Relaxed structures: Fm-3m TiN(100) on Pnma MoO3(100)

8 cells of TiN(100) on 5 of MoO3(100), with [010] along [02-1]; the film is strained by +3.1% and −2.6% in the plane and +0.1% along its normal. The learned potential PET-MAD placed the film on the substrate, for up to three pairs of terminations. DFT then relaxed up to 6 Å on each side of the interface, with the rest of the substrate held and the rest of the film rigid, and the same atoms of each slab alone.

The interface (30 Mo, 48 N, 90 O and 48 Ti atoms), relaxed in r2SCAN+rVV10:
216
Lattice="-7.3737 3.9015 0 -3.6869 -7.8029 0 0 0 46.08" pbc="T T F"
O -10.141 -3.789 6.834
O -6.455 -3.789 6.834
O -2.768 -3.789 6.834
O -6.455 0.112 6.834
O -2.768 0.112 6.834
Mo -10.141 -3.619 8.491
Mo -6.454 -3.619 8.491
Mo -2.768 -3.619 8.491
Mo -6.454 0.282 8.491
Mo -2.768 0.282 8.491
O -6.456 -5.787 8.707
O -2.769 -5.787 8.707
O -6.456 -1.886 8.707
O -2.769 -1.886 8.707
O -6.456 2.015 8.707
O -8.299 -3.917 9.032
O -4.612 -3.917 9.032
O -8.299 -0.015 9.032
O -4.612 -0.015 9.032
O -0.925 -0.015 9.032
O -10.143 -3.9 10.869
O -6.456 -3.9 10.869
O -2.77 -3.9 10.869
O -6.456 0.001 10.869
O -2.77 0.001 10.869
O -4.614 -5.923 11.169
O -8.301 -2.022 11.169
O -4.614 -2.022 11.169
O -8.3 1.88 11.169
O -4.614 1.88 11.169
Mo -8.297 -4.194 11.396
Mo -4.61 -4.194 11.396
Mo -8.297 -0.292 11.396
Mo -4.61 -0.292 11.396
Mo -0.923 -0.292 11.396
O -8.296 -4.035 13.061
O -4.609 -4.035 13.061
O -8.296 -0.134 13.061
O -4.609 -0.134 13.061
O -0.922 -0.134 13.061
O -6.452 -5.986 13.656
O -10.139 -2.085 13.656
O -6.452 -2.085 13.656
O -2.765 -2.085 13.656
O -6.452 1.817 13.656
Mo -6.452 -6.152 15.322
Mo -10.139 -2.25 15.322
Mo -6.452 -2.25 15.322
Mo -2.765 -2.25 15.322
Mo -6.452 1.651 15.322
O -10.139 -3.984 15.544
O -6.452 -3.984 15.544
O -2.765 -3.984 15.544
O -6.452 -0.082 15.544
O -2.765 -0.082 15.544
O -4.609 -5.853 15.853
O -8.296 -1.951 15.853
O -4.609 -1.951 15.853
O -0.922 -1.951 15.853
O -4.609 1.95 15.853
O -6.452 -5.852 17.673
O -2.765 -5.852 17.673
O -6.452 -1.95 17.673
O -2.765 -1.95 17.673
O -6.452 1.951 17.673
O -8.296 -3.819 17.981
O -4.609 -3.819 17.981
O -8.296 0.082 17.981
O -4.609 0.082 17.981
O -0.922 0.082 17.981
Mo -4.609 -5.553 18.203
Mo -8.296 -1.651 18.203
Mo -4.609 -1.651 18.203
Mo -0.922 -1.651 18.203
Mo -4.609 2.25 18.203
O -4.609 -5.718 19.869
O -8.296 -1.817 19.869
O -4.609 -1.817 19.869
O -0.922 -1.817 19.869
O -4.609 2.085 19.869
O -10.139 -3.767 20.464
O -6.452 -3.767 20.464
O -2.765 -3.767 20.464
O -6.452 0.134 20.464
O -2.765 0.134 20.464
Mo -10.161 -3.637 22.134
Mo -6.441 -3.607 22.121
Mo -2.777 -3.616 22.124
Mo -6.453 0.282 22.129
Mo -2.757 0.28 22.119
O -6.407 -5.764 22.331
O -2.801 -5.77 22.341
O -6.405 -1.844 22.324
O -6.489 2.054 22.328
O -2.774 -1.844 22.357
O -8.283 -3.854 22.675
O -8.318 0.044 22.686
O -4.599 -3.858 22.771
O -4.558 0.125 22.804
O -0.981 0.058 22.888
O -10.102 -3.893 24.383
O -6.404 -3.904 24.391
O -6.522 0.017 24.378
O -2.792 -3.861 24.454
O -8.284 -2.032 24.694
O -4.561 -1.828 24.771
Mo -8.254 -4.03 24.898
O -0.974 -2.047 24.921
Mo -8.317 -0.254 24.896
O -4.606 1.955 24.879
Mo -4.61 -3.995 24.99
Mo -4.648 -0.074 24.975
Mo -0.821 -0.299 25.069
O -2.691 0.042 25.118
O -4.521 -5.733 25.337
O -8.027 -3.838 26.647
O -4.793 -3.391 26.674
O -8.475 -0.393 26.665
O -5.27 0.069 26.674
O -7.44 3.466 26.715
Ti -4.976 -2.838 28.534
Ti -5.817 0.168 28.501
Ti -6.881 3.106 28.527
Ti -7.785 -3.748 28.57
Ti -8.622 -0.752 28.567
N -5.914 -4.759 28.703
N -3.099 -3.742 28.727
N -9.602 -2.724 28.691
N -6.794 -1.798 28.652
N -4.006 -0.855 28.724
N -7.717 1.178 28.695
N -4.983 2.115 28.688
Ti -4.04 -5.691 28.787
Ti -2.222 -1.786 28.8
N -1.34 0.203 28.767
Ti -3.118 1.164 28.81
N -7.739 -3.733 30.728
N -4.969 -2.775 30.719
Ti -6.815 -1.793 30.745
N -8.649 -0.806 30.728
N -5.884 0.16 30.722
N -6.818 3.103 30.732
N -4.051 -5.682 30.759
Ti -5.919 -4.638 30.795
Ti -3.107 -3.73 30.795
Ti -9.531 -2.76 30.774
N -2.204 -1.789 30.765
Ti -4.111 -0.857 30.794
Ti -1.256 0.133 30.816
Ti -7.69 1.117 30.776
N -3.133 1.145 30.763
Ti -5.019 2.15 30.78
Ti -4.052 -5.692 32.859
N -5.894 -4.712 32.912
Ti -7.741 -3.738 32.868
N -3.123 -3.741 32.917
N -9.58 -2.756 32.909
Ti -4.97 -2.76 32.87
N -6.813 -1.782 32.898
Ti -2.197 -1.782 32.862
Ti -8.649 -0.814 32.87
N -4.048 -0.811 32.914
Ti -5.889 0.168 32.871
N -1.286 0.168 32.924
N -7.732 1.136 32.91
Ti -3.134 1.138 32.861
N -4.97 2.113 32.91
Ti -6.811 3.095 32.878
N -4.046 -5.688 34.993
Ti -5.892 -4.712 35.022
N -7.733 -3.737 34.993
Ti -3.127 -3.737 35.022
Ti -9.579 -2.762 35.022
N -4.968 -2.762 34.993
Ti -6.814 -1.786 35.022
N -2.203 -1.786 34.993
N -8.655 -0.811 34.993
Ti -4.049 -0.811 35.022
N -5.89 0.164 34.993
Ti -1.283 0.164 35.022
Ti -7.735 1.14 35.022
N -3.125 1.14 34.993
Ti -4.97 2.115 35.022
N -6.812 3.09 34.993
Ti -4.049 -5.688 37.101
N -5.891 -4.713 37.121
Ti -7.736 -3.738 37.101
N -3.125 -3.737 37.121
N -9.577 -2.762 37.121
Ti -4.97 -2.762 37.101
N -6.812 -1.787 37.121
Ti -2.205 -1.787 37.101
Ti -8.657 -0.812 37.101
N -4.047 -0.811 37.121
Ti -5.892 0.164 37.101
N -1.282 0.164 37.121
N -7.734 1.139 37.121
Ti -3.127 1.139 37.101
N -4.969 2.115 37.121
Ti -6.814 3.09 37.101
Ti -5.891 -4.714 39.1
Ti -3.125 -3.739 39.1
Ti -9.578 -2.763 39.1
Ti -6.812 -1.788 39.1
Ti -4.047 -0.812 39.1
Ti -1.282 0.163 39.1
Ti -7.734 1.138 39.1
Ti -4.969 2.114 39.1
N -4.045 -5.686 39.279
N -7.732 -3.736 39.279
N -4.967 -2.76 39.279
N -2.202 -1.785 39.279
N -8.654 -0.809 39.279
N -5.889 0.166 39.279
N -3.124 1.141 39.279
N -6.81 3.092 39.279

The strained slab of Fm-3m TiN(100) alone (48 N and 48 Ti atoms), relaxed in r2SCAN+rVV10:
96
Lattice="-7.3737 3.9015 0 -3.6869 -7.8029 0 0 0 24" pbc="T T F"
N -5.882 -4.743 6.675
N -3.117 -3.768 6.675
N -9.569 -2.792 6.675
N -6.804 -1.817 6.675
N -4.039 -0.842 6.675
N -1.274 0.134 6.675
N -7.726 1.109 6.675
N -4.96 2.084 6.675
Ti -4.039 -5.719 6.84
Ti -7.726 -3.767 6.839
Ti -4.96 -2.792 6.839
Ti -2.196 -1.817 6.839
Ti -8.648 -0.842 6.84
Ti -5.883 0.133 6.84
Ti -3.117 1.109 6.84
Ti -6.804 3.06 6.839
N -4.039 -5.719 8.819
N -7.726 -3.768 8.819
N -4.961 -2.792 8.819
N -2.195 -1.817 8.819
N -8.647 -0.841 8.819
N -5.882 0.134 8.819
N -3.117 1.109 8.819
N -6.804 3.06 8.819
Ti -5.882 -4.742 8.866
Ti -3.117 -3.767 8.866
Ti -9.569 -2.793 8.866
Ti -6.804 -1.817 8.866
Ti -4.039 -0.842 8.866
Ti -1.274 0.133 8.866
Ti -7.726 1.11 8.866
Ti -4.961 2.085 8.866
Ti -4.038 -5.718 10.916
Ti -7.725 -3.768 10.916
Ti -4.96 -2.793 10.916
Ti -2.195 -1.817 10.916
Ti -8.647 -0.841 10.916
Ti -5.882 0.134 10.916
Ti -3.116 1.11 10.916
Ti -6.804 3.06 10.916
N -5.882 -4.743 10.971
N -3.117 -3.767 10.971
N -9.569 -2.792 10.971
N -6.804 -1.817 10.971
N -4.039 -0.841 10.971
N -1.273 0.134 10.971
N -7.725 1.109 10.971
N -4.96 2.084 10.971
N -4.037 -5.718 13.043
N -7.724 -3.767 13.043
N -4.959 -2.792 13.043
N -2.194 -1.816 13.043
N -8.646 -0.841 13.043
N -5.881 0.134 13.043
N -3.116 1.11 13.043
N -6.803 3.061 13.043
Ti -5.883 -4.742 13.072
Ti -3.118 -3.767 13.072
Ti -9.57 -2.792 13.072
Ti -6.804 -1.816 13.072
Ti -4.039 -0.841 13.072
Ti -1.274 0.134 13.072
Ti -7.726 1.11 13.072
Ti -4.961 2.085 13.072
Ti -4.04 -5.718 15.151
N -5.881 -4.743 15.171
Ti -7.726 -3.767 15.151
N -3.116 -3.767 15.171
N -9.568 -2.792 15.171
Ti -4.961 -2.792 15.151
N -6.803 -1.817 15.171
Ti -2.196 -1.817 15.151
Ti -8.648 -0.841 15.151
N -4.038 -0.841 15.171
Ti -5.883 0.134 15.151
N -1.273 0.134 15.171
N -7.725 1.109 15.171
Ti -3.118 1.109 15.151
N -4.96 2.085 15.171
Ti -6.805 3.06 15.151
Ti -5.881 -4.744 17.149
Ti -3.116 -3.768 17.149
Ti -9.568 -2.793 17.149
Ti -6.803 -1.818 17.149
Ti -4.038 -0.842 17.149
Ti -1.273 0.133 17.149
Ti -7.725 1.108 17.149
Ti -4.96 2.084 17.149
N -4.036 -5.716 17.329
N -7.723 -3.765 17.329
N -4.958 -2.79 17.329
N -2.193 -1.815 17.329
N -8.645 -0.839 17.329
N -5.88 0.136 17.329
N -3.114 1.111 17.329
N -6.801 3.062 17.329
